Relaxed structures from a DFT study of the 180° domain wall on (11-20) in wurtzite Al0.750Yb0.250N

They can include metastable forms and reference structures, such as a clean host or a free molecule. Learned potentials proposed many of the starting structures, and made any amorphous part.

The alloy with the wall at one place (90 Al, 120 N and 30 Yb atoms), relaxed in r2SCAN+rVV10:
240
Lattice="10.2132 0 0 0 11.3044 0 -0.0864 2.7643 24.5292" pbc="T T T"
N 0.394 10.438 0.668
N 2.825 3.164 0.795
N 0.275 4.933 0.776
Al 10.101 8.634 0.787
N 2.893 8.785 0.828
Al 2.313 10.567 0.799
Yb 7.633 10.696 0.841
N 7.829 3.088 0.865
Yb 5.081 3.22 0.865
Al 9.883 3.151 0.923
Al 2.205 4.966 0.905
Al 7.483 4.965 0.854
N 5.588 5.332 0.888
Al 4.785 8.748 0.918
N 8.22 8.679 1.026
N 5.401 10.492 1.074
N 0.479 7.606 2.244
N 2.723 0.362 2.368
Al 2.312 2.309 2.416
Al 10.037 5.826 2.424
Al 4.749 5.919 2.404
Al 2.36 7.742 2.358
Yb 0.054 0.407 2.465
N 0.431 2.537 2.523
N 8.183 5.642 2.461
N 2.847 5.84 2.513
N 5.102 7.781 2.485
Al 4.708 11.541 2.462
N 8.133 0.509 2.559
N 5.499 1.94 2.611
Al 7.416 2.188 2.562
Yb 7.314 7.63 2.595
N 5.573 4.759 3.695
Al 4.862 3.014 4.012
Al 7.479 4.847 4.001
N 2.715 8.813 3.968
Al 4.649 8.793 4.007
N 2.929 3.099 4.051
N 8.062 3.087 4.139
Al 2.25 4.895 4.108
Yb 10.17 8.725 4.113
N 5.032 10.639 4.062
Al 2.424 10.75 4.106
Al 9.977 3.19 4.161
N 0.333 5.04 4.16
Yb 7.273 10.713 4.186
N 8.037 8.715 4.296
N 0.529 10.801 4.365
N 5.491 7.856 5.432
Yb 5.032 5.753 5.533
N 5.468 2.23 5.618
Al 4.795 11.73 5.613
N 2.937 11.764 5.635
N 0.388 2.245 5.75
Al 2.301 2.23 5.683
Al 7.42 2.254 5.738
N 7.884 5.872 5.68
N 2.846 5.584 5.769
Al 9.853 5.86 5.782
Yb 2.313 7.661 5.84
Al 7.445 7.775 5.751
Al 9.96 11.716 5.791
N 8.107 11.811 5.834
N 0.146 7.666 6.032
N 5.644 10.845 7.002
Al 4.831 3.092 7.214
N 8.071 3.158 7.278
N 5.612 4.789 7.329
N 0.245 4.92 7.346
Yb 5.102 8.815 7.311
Al 7.535 10.784 7.278
N 2.878 3.064 7.37
Al 9.949 3.095 7.354
Al 2.134 4.847 7.364
Al 7.47 4.943 7.373
N 7.817 8.76 7.438
N 0.012 10.638 7.42
Yb 2.201 10.672 7.412
Al 9.758 8.735 7.485
N 2.925 8.648 7.639
N 5.511 2.266 8.666
Al 7.39 2.305 8.797
N 7.882 11.777 8.845
N 0.33 2.153 8.943
N 8.079 5.918 8.915
Yb 4.646 5.968 8.857
Yb 5.07 11.574 8.944
Al 2.287 2.143 8.978
N 2.402 5.893 8.995
Al 10.076 5.935 8.953
Al 9.846 11.677 8.973
Al 7.418 7.671 9.059
N 0.172 7.848 9.053
Al 2.096 7.782 9.074
N 5.541 7.841 9.146
N 2.865 11.68 9.193
N 7.501 3.268 10.413
Al 0.487 3.114 10.633
N 2.407 3.114 10.638
Yb 5.242 3.119 10.584
N 10.134 4.938 10.65
Al 8.201 4.968 10.587
Yb 7.834 10.528 10.625
N 10.052 10.662 10.596
Al 2.699 5.014 10.727
N 4.575 5.096 10.747
Al 0.332 8.802 10.716
N 2.254 8.759 10.712
Al 2.991 10.536 10.725
N 7.463 8.415 10.777
Al 5.508 8.661 10.796
N 4.961 10.429 10.831
N 4.651 1.867 12.24
Al 2.78 2.055 12.248
Yb 8.13 2.24 12.205
Al 0.484 11.489 12.181
N 0.121 2.119 12.26
N 7.764 5.753 12.278
Al 0.335 5.911 12.288
N 2.245 5.961 12.326
Al 8.151 7.622 12.278
Al 2.823 7.828 12.282
N 10.044 7.772 12.29
N 4.666 7.985 12.29
N 2.373 11.457 12.263
Al 5.331 11.472 12.335
N 7.175 11.67 12.27
Yb 5.533 6.03 12.365
N 9.995 10.474 13.636
N 7.213 8.444 13.703
N 2.399 3.109 13.852
Al 0.471 3.155 13.908
Al 2.844 4.996 13.902
N 10.061 4.98 13.915
Al 0.442 8.705 13.858
Al 5.331 8.692 13.864
N 2.347 8.761 13.933
Yb 7.809 10.524 13.894
Al 2.956 10.621 13.882
Yb 5.323 2.998 13.956
Al 8.134 4.895 13.963
N 4.954 10.596 14.02
N 7.498 3.145 14.05
N 4.694 5.02 14.051
N 4.819 7.64 15.348
N 2.345 11.7 15.301
Yb 0.198 11.608 15.45
Al 2.886 2.192 15.487
N 9.907 2.407 15.49
N 7.329 5.664 15.541
Al 5.402 5.824 15.546
Al 0.416 5.898 15.515
N 2.296 5.882 15.502
Al 2.873 7.679 15.459
N 10.157 7.778 15.492
Al 8.018 2.26 15.62
Yb 7.99 7.7 15.566
Al 5.472 11.59 15.641
N 7.512 11.677 15.747
N 4.797 2.05 15.811
N 2.179 3.249 16.878
Al 0.312 3.219 17.061
Al 2.893 4.989 17.085
N 4.829 4.962 17.145
N 9.926 5.047 17.11
N 2.319 8.391 17.14
Yb 2.705 10.546 17.134
N 4.847 10.662 17.095
N 7.445 3.139 17.208
Al 5.498 3.168 17.187
Al 7.998 4.942 17.165
Al 0.399 8.572 17.206
Yb 5.37 8.618 17.188
N 10.132 10.469 17.347
Al 8.13 10.647 17.278
N 7.568 8.834 17.424
Al 8.098 2.228 18.748
N 10.086 2.159 18.721
N 7.369 5.887 18.742
N 7.617 11.73 18.688
Yb 2.748 2.33 18.771
N 4.908 2.495 18.785
N 2.266 5.723 18.822
Al 0.345 5.807 18.751
Al 5.416 5.769 18.788
N 4.655 7.448 18.828
Al 2.806 7.584 18.784
N 10.041 7.676 18.826
Al 8.118 7.689 18.86
Al 0.4 11.557 18.878
Yb 5.413 11.718 18.859
N 2.299 11.553 18.994
N 9.834 4.822 20.186
N 7.429 3.102 20.347
Al 7.964 4.925 20.32
N 2.306 8.735 20.255
Al 0.278 3.066 20.401
Al 5.487 3.142 20.401
Al 0.402 8.73 20.389
Yb 8.058 10.599 20.432
Al 2.917 4.915 20.499
N 4.902 4.966 20.475
Yb 5.411 8.544 20.491
N 7.594 8.459 20.479
N -0.008 10.624 20.479
Al 2.829 10.583 20.495
N 2.135 3.193 20.644
N 4.733 10.569 20.595
N 4.673 13.324 21.715
N 7.58 5.824 22.05
Al 5.333 11.585 22.021
N 7.202 11.829 21.984
Al 2.808 13.399 21.995
N 9.945 13.417 22.022
Al 7.978 13.535 21.962
Yb 0.155 5.745 22.095
N 2.302 5.682 22.097
Al 5.542 5.838 22.086
Al 8.113 7.689 22.089
N 10.084 7.926 22.079
Al 0.421 11.548 22.095
N 2.318 11.532 22.137
Yb 2.782 7.76 22.18
N 4.95 7.614 22.351
N 7.359 3.157 23.444
N 4.79 4.971 23.526
Yb 5.157 2.918 23.617
N 7.464 8.477 23.645
N 10.041 10.597 23.603
Al 0.374 2.963 23.653
N 2.419 3.012 23.687
Al 2.891 4.899 23.677
Al 7.966 4.865 23.704
Al 5.522 8.74 23.711
Al 0.343 8.807 23.723
Al 2.904 10.62 23.719
N 4.948 10.628 23.692
Yb 7.831 10.593 23.655
N 2.254 8.888 23.947
N 9.877 4.698 23.985

The alloy with the wall at one place (90 Al, 120 N and 30 Yb atoms), relaxed in r2SCAN+rVV10:
240
Lattice="10.2132 0 0 0 11.3044 0 -0.0864 2.7643 24.5292" pbc="T T T"
N 0.405 10.438 0.672
N 2.833 3.169 0.805
N 0.284 4.935 0.781
Al 10.112 8.634 0.792
N 2.903 8.789 0.833
Al 2.322 10.57 0.804
Yb 7.644 10.694 0.84
N 7.835 3.092 0.87
Yb 5.087 3.224 0.88
Al 9.891 3.155 0.927
Al 2.214 4.97 0.912
Al 7.488 4.967 0.859
N 5.592 5.333 0.893
Al 4.794 8.75 0.925
N 8.231 8.679 1.032
N 5.414 10.493 1.084
N 0.493 7.604 2.246
N 2.738 0.365 2.371
Al 2.324 2.313 2.425
Al 10.045 5.827 2.428
Al 4.757 5.92 2.411
Al 2.374 7.744 2.363
Yb 0.065 0.411 2.464
N 0.443 2.538 2.523
N 8.192 5.643 2.462
N 2.856 5.842 2.521
N 5.109 7.782 2.493
Al 4.722 11.543 2.471
N 8.146 0.513 2.551
N 5.509 1.941 2.626
Al 7.425 2.189 2.561
Yb 7.323 7.628 2.596
N 5.582 4.761 3.704
Al 4.871 3.017 4.028
Al 7.489 4.849 4.003
N 2.729 8.82 3.973
Al 4.665 8.796 4.016
N 2.94 3.104 4.06
N 8.069 3.085 4.131
Al 2.251 4.894 4.114
Yb 10.187 8.726 4.109
N 5.058 10.639 4.071
Al 2.433 10.757 4.102
Al 9.984 3.188 4.157
N 0.339 5.034 4.162
Yb 7.294 10.705 4.172
N 8.056 8.709 4.293
N 0.541 10.807 4.365
N 5.51 7.862 5.443
Yb 5.008 5.766 5.529
N 5.473 2.232 5.641
Al 4.813 11.728 5.616
N 2.957 11.776 5.623
N 0.4 2.247 5.745
Al 2.318 2.241 5.696
Al 7.422 2.249 5.722
N 7.912 5.872 5.671
Al 7.463 7.77 5.747
N 2.832 5.584 5.773
Al 9.886 5.856 5.791
Yb 2.336 7.667 5.846
Al 9.96 11.715 5.788
N 8.105 11.806 5.825
N 0.172 7.661 6.017
N 5.634 10.856 7.04
N 8.064 3.159 7.237
Al 4.872 3.093 7.254
Al 9.938 3.104 7.325
N 5.6 4.814 7.311
Al 7.464 4.936 7.324
Yb 5.145 8.812 7.337
Al 7.537 10.793 7.28
N 2.895 3.055 7.407
N 0.27 4.931 7.392
Al 2.191 4.863 7.407
N 7.843 8.758 7.426
N 0.03 10.611 7.394
Yb 2.196 10.659 7.357
Al 9.798 8.719 7.468
N 2.968 8.654 7.641
N 5.601 2.299 8.745
Al 7.476 2.28 8.806
N 7.965 11.738 8.839
N 0.263 2.144 8.908
N 8.001 5.93 8.886
Yb 4.89 11.632 8.917
Al 2.138 2.18 8.994
N 2.618 5.861 9.037
Yb 4.849 5.94 8.976
Al 9.937 5.929 8.971
N 0.271 7.798 9.027
Al 9.868 11.61 8.983
Al 7.47 7.727 9.066
Al 2.177 7.756 9.09
N 2.714 11.71 9.176
N 5.621 7.94 9.255
N 8.135 3.259 10.272
Yb 4.714 3.045 10.541
Al 10.007 3.15 10.494
Al 7.511 5 10.516
Yb 7.382 10.435 10.489
N 2.475 3.122 10.638
N 5.657 4.913 10.636
N 0.179 5.037 10.637
N 0.271 10.569 10.555
Al 2.068 4.999 10.673
N 8.15 8.405 10.666
Al 9.988 8.65 10.676
N 2.771 8.708 10.67
Al 4.706 8.772 10.676
Al 2.217 10.615 10.661
N 5.221 10.539 10.753
N 8.118 11.543 12.049
N 5.455 1.872 12.13
Yb 7.672 2.256 12.127
Al 9.958 11.481 12.146
N 0.131 2.136 12.226
Al 2.087 2.091 12.215
N 2.69 5.888 12.244
Al 9.853 5.953 12.245
Al 2.227 7.737 12.238
Al 7.332 7.698 12.18
N 5.4 7.998 12.178
Al 4.731 11.506 12.229
N 2.758 11.569 12.248
N 7.879 5.851 12.272
Yb 4.93 5.95 12.336
N 0.32 7.728 12.261
N 10.017 10.445 13.724
N 7.32 8.559 13.825
N 2.294 3.079 13.854
Al 0.312 3.184 13.923
Al 2.792 4.928 13.94
N 9.973 5.007 13.922
Al 0.441 8.717 13.895
Al 5.403 8.726 13.871
N 2.388 8.757 13.906
Al 2.909 10.611 13.904
Yb 7.752 10.612 13.876
Yb 5.286 2.938 14
Al 8.023 4.918 14.008
N 4.968 10.633 13.974
N 7.456 3.159 14.11
N 4.652 4.916 14.168
N 4.804 7.623 15.286
N 2.323 11.682 15.319
Al 2.872 7.671 15.43
Al 2.831 2.18 15.501
N 9.869 2.42 15.519
Al 0.391 5.901 15.514
N 2.265 5.875 15.492
N -0.022 7.778 15.51
Yb 0.175 11.616 15.477
N 7.299 5.698 15.581
Al 5.395 5.814 15.566
Yb 8.037 7.721 15.605
Al 7.989 2.277 15.657
Al 5.449 11.583 15.653
N 7.482 11.707 15.777
N 4.74 2.02 15.864
N 2.154 3.259 16.885
Al 0.29 3.231 17.079
Al 2.877 4.995 17.092
N 9.907 5.059 17.12
N 2.333 8.38 17.132
Yb 2.7 10.536 17.149
N 4.842 10.62 17.086
Al 5.471 3.173 17.21
N 7.418 3.155 17.24
N 4.809 4.973 17.177
Al 7.977 4.955 17.189
Al 0.413 8.573 17.221
Yb 5.364 8.581 17.161
Al 8.112 10.653 17.292
N 10.125 10.465 17.367
N 7.554 8.844 17.453
N 10.075 2.163 18.734
N 7.603 11.739 18.703
Al 8.082 2.235 18.767
Yb 2.74 2.338 18.776
N 4.897 2.493 18.81
N 2.258 5.728 18.829
Al 0.337 5.814 18.761
Al 5.41 5.774 18.811
N 7.362 5.899 18.766
N 4.655 7.456 18.834
Al 2.807 7.587 18.788
N 10.04 7.682 18.837
Yb 5.4 11.713 18.843
Al 8.115 7.7 18.878
Al 0.397 11.561 18.889
N 2.299 11.561 19
N 9.831 4.826 20.196
Al 7.962 4.931 20.336
N 2.306 8.745 20.254
Al 0.275 3.07 20.412
Al 5.483 3.144 20.419
N 7.425 3.11 20.365
Al 0.401 8.738 20.398
Yb 8.056 10.61 20.442
Al 2.916 4.918 20.508
N 4.898 4.97 20.491
N 7.598 8.47 20.496
Yb 5.416 8.558 20.49
N -0.009 10.632 20.489
Al 2.832 10.593 20.502
N 4.737 10.585 20.597
N 2.133 3.197 20.653
N 4.675 13.332 21.736
Al 5.338 11.595 22.03
N 7.207 11.836 22
Al 2.812 13.405 22.005
N 9.947 13.421 22.033
Al 7.98 13.542 21.975
N 2.305 5.689 22.106
Yb 0.159 5.75 22.103
Al 5.543 5.848 22.096
N 7.582 5.832 22.061
Al 8.117 7.695 22.1
N 10.09 7.93 22.087
N 2.322 11.537 22.144
Al 0.424 11.554 22.104
Yb 2.786 7.767 22.18
N 4.954 7.626 22.349
N 7.36 3.166 23.453
N 4.795 4.983 23.538
Yb 5.16 2.929 23.632
N 10.05 10.598 23.609
Al 0.382 2.968 23.66
N 2.425 3.02 23.695
Al 2.897 4.908 23.686
Al 7.97 4.871 23.712
N 7.468 8.48 23.654
Al 5.527 8.743 23.716
Al 0.351 8.81 23.729
Al 2.912 10.623 23.725
N 4.953 10.63 23.698
Yb 7.84 10.594 23.662
N 9.882 4.701 23.991
N 2.263 8.891 23.952

The alloy with the wall at one place (90 Al, 120 N and 30 Yb atoms), relaxed in r2SCAN+rVV10:
240
Lattice="10.2132 0 0 0 11.3044 0 -0.0864 2.7643 24.5292" pbc="T T T"
N 0.405 10.432 0.672
N 2.831 3.162 0.804
N 0.282 4.93 0.782
Al 10.11 8.63 0.789
N 2.9 8.783 0.832
Al 2.322 10.564 0.804
Yb 7.636 10.688 0.841
N 7.831 3.085 0.873
Yb 5.084 3.217 0.88
Al 9.887 3.15 0.929
Al 2.212 4.965 0.912
Al 7.484 4.961 0.864
N 5.588 5.329 0.899
Al 4.79 8.745 0.927
N 8.228 8.674 1.022
N 5.406 10.49 1.087
N 0.487 7.6 2.244
N 2.732 0.361 2.373
Al 2.318 2.309 2.426
Al 10.039 5.821 2.428
Al 4.751 5.916 2.416
Al 2.368 7.74 2.363
Yb 0.058 0.408 2.458
N 0.437 2.535 2.526
N 8.186 5.636 2.466
N 2.85 5.839 2.522
N 5.104 7.779 2.499
Al 4.717 11.539 2.477
N 8.14 0.509 2.553
N 5.502 1.94 2.632
Al 7.418 2.185 2.565
Yb 7.318 7.623 2.586
N 5.573 4.759 3.711
Al 4.861 3.014 4.034
Al 7.479 4.846 4.007
N 2.721 8.82 3.973
Al 4.658 8.796 4.024
N 2.931 3.102 4.062
N 8.059 3.081 4.137
Al 2.242 4.893 4.114
Yb 10.175 8.723 4.104
N 5.057 10.638 4.08
Al 2.418 10.755 4.101
Al 9.974 3.185 4.159
N 0.33 5.03 4.163
Yb 7.29 10.702 4.174
N 8.04 8.7 4.289
N 0.525 10.805 4.362
Yb 4.997 5.766 5.536
N 5.49 7.864 5.462
Al 4.803 11.724 5.628
N 2.945 11.774 5.617
N 0.386 2.242 5.747
Al 2.305 2.238 5.697
N 5.459 2.231 5.652
Al 7.408 2.247 5.729
N 7.898 5.869 5.675
Al 7.444 7.768 5.747
N 2.821 5.585 5.771
Al 9.875 5.855 5.788
Yb 2.329 7.669 5.848
Al 9.943 11.711 5.788
N 8.085 11.802 5.838
N 0.162 7.66 6.01
N 5.609 10.86 7.068
N 8.048 3.156 7.246
Al 4.85 3.094 7.262
Al 9.925 3.102 7.329
N 5.585 4.815 7.322
Al 7.448 4.934 7.329
Al 7.515 10.792 7.295
N 2.875 3.055 7.406
N 0.257 4.929 7.387
Al 2.181 4.864 7.404
Yb 5.138 8.812 7.365
N 7.825 8.752 7.425
N 0.014 10.611 7.387
Yb 2.189 10.661 7.353
Al 9.788 8.717 7.459
N 2.962 8.658 7.644
N 5.576 2.318 8.767
Al 7.452 2.286 8.813
N 0.239 2.14 8.914
N 7.975 5.921 8.896
N 7.934 11.735 8.867
Al 2.12 2.182 9
N 2.623 5.862 9.029
Al 9.916 5.923 8.965
Yb 4.851 5.952 8.99
N 0.278 7.787 9.006
Yb 4.893 11.637 8.962
Al 9.849 11.607 8.972
Al 7.459 7.725 9.069
Al 2.189 7.755 9.096
N 2.716 11.714 9.163
N 5.612 7.957 9.306
N 8.09 3.244 10.299
Al 9.97 3.142 10.507
Al 7.49 5.002 10.549
Yb 7.391 10.431 10.534
N 0.257 10.569 10.514
N 2.456 3.128 10.632
Yb 4.692 3.079 10.558
N 0.16 5.021 10.608
Al 2.046 4.998 10.643
N 8.155 8.406 10.637
Al 9.986 8.645 10.632
Al 2.206 10.622 10.633
N 5.621 4.971 10.698
N 2.794 8.7 10.69
Al 4.752 8.794 10.751
N 5.217 10.565 10.82
N 5.41 1.851 12.138
Yb 7.564 2.174 12.105
Al 9.992 11.48 12.135
N 2.63 5.894 12.239
Al 9.864 5.906 12.244
N 0.315 7.706 12.213
Al 7.432 7.708 12.219
N 8.168 11.474 12.159
N 2.684 11.587 12.225
Al 2.057 2.149 12.259
N 0.104 2.158 12.254
N 7.931 5.841 12.276
Al 2.173 7.767 12.263
N 5.546 8.122 12.333
Al 4.626 11.497 12.31
Yb 4.83 6.066 12.351
N 0.271 10.427 13.608
N 8.119 8.539 13.708
N 2.702 3.095 13.777
Al 2.133 4.899 13.802
N 0.195 4.983 13.839
Al 9.996 8.632 13.757
N 2.775 8.743 13.825
Yb 7.37 10.528 13.83
Al 2.17 10.598 13.766
Yb 4.96 3.006 13.895
Al 9.796 3.205 13.888
Al 7.366 4.985 13.933
Al 4.703 8.834 13.859
N 7.82 3.182 14.017
N 5.485 5.017 14.015
N 5.151 10.684 13.989
N 4.835 7.635 15.324
N 2.21 11.716 15.293
Al 2.856 7.646 15.446
Al 2.785 2.174 15.467
Al 0.4 5.906 15.543
N 2.318 5.853 15.462
N 0.001 7.769 15.527
Yb 0.016 11.591 15.45
N 9.866 2.402 15.569
Al 5.479 5.88 15.612
Al 5.403 11.627 15.635
Al 7.982 2.267 15.673
N 7.4 5.753 15.667
Yb 8.04 7.753 15.667
N 7.582 11.665 15.721
N 4.782 2.068 15.82
N 2.172 3.253 16.869
Al 0.316 3.218 17.081
Al 2.896 4.987 17.065
N 4.822 4.981 17.143
N 9.948 5.04 17.137
N 2.348 8.393 17.128
Yb 2.661 10.57 17.085
N 4.809 10.678 17.07
Al 5.476 3.185 17.187
N 7.415 3.162 17.227
Al 8.029 4.955 17.213
Al 0.43 8.571 17.224
Yb 5.335 8.636 17.178
Al 8.109 10.653 17.305
N 10.12 10.457 17.368
N 7.52 8.876 17.512
N 10.081 2.16 18.739
N 7.582 11.759 18.682
Al 8.084 2.241 18.762
Yb 2.737 2.338 18.768
N 4.893 2.513 18.791
N 2.276 5.725 18.82
Al 0.357 5.809 18.771
Al 5.42 5.775 18.801
N 7.374 5.893 18.782
N 4.665 7.457 18.831
Al 2.817 7.587 18.786
N 10.042 7.677 18.835
Yb 5.379 11.726 18.843
Al 8.114 7.698 18.898
Al 0.405 11.557 18.884
N 2.305 11.553 18.983
N 9.84 4.825 20.203
Al 7.968 4.93 20.346
N 2.304 8.737 20.253
Al 0.279 3.067 20.415
Al 5.485 3.147 20.408
N 7.427 3.11 20.361
Al 0.399 8.733 20.399
Yb 8.047 10.608 20.415
Al 2.923 4.916 20.504
N 4.903 4.972 20.486
Yb 5.425 8.548 20.496
N 7.607 8.466 20.517
N -0.014 10.628 20.483
Al 2.833 10.583 20.487
N 2.138 3.194 20.649
N 4.739 10.571 20.591
N 4.678 13.324 21.722
Al 5.339 11.585 22.021
N 7.209 11.825 21.984
Al 2.814 13.397 21.997
N 9.948 13.416 22.032
Al 7.98 13.534 21.97
Yb 0.164 5.744 22.111
N 2.31 5.684 22.104
Al 5.545 5.841 22.098
N 7.585 5.825 22.07
Al 8.123 7.688 22.114
N 10.095 7.924 22.092
Al 0.424 11.547 22.098
N 2.323 11.529 22.134
Yb 2.787 7.763 22.18
N 4.954 7.619 22.356
N 7.358 3.154 23.451
N 4.797 4.972 23.538
Yb 5.156 2.917 23.626
N 10.054 10.594 23.606
Al 0.381 2.96 23.66
N 2.427 3.011 23.692
Al 2.898 4.9 23.684
Al 7.969 4.86 23.716
N 7.468 8.476 23.664
Al 5.526 8.74 23.721
Al 0.354 8.806 23.731
Al 2.911 10.619 23.721
N 4.954 10.629 23.696
Yb 7.846 10.588 23.65
N 9.88 4.691 23.997
N 2.265 8.886 23.954
